Relaxed crystal structures

TaAuZn (F-43m), relaxed in r2SCAN:
{"group": "F-43m", "cell": {"a": 5.973}, "sites": [["Ta", "4a", 0, 0, 0], ["Zn", "4c", 0.25, 0.25, 0.25], ["Au", "4b", 0.5, 0.5, 0.5]]}
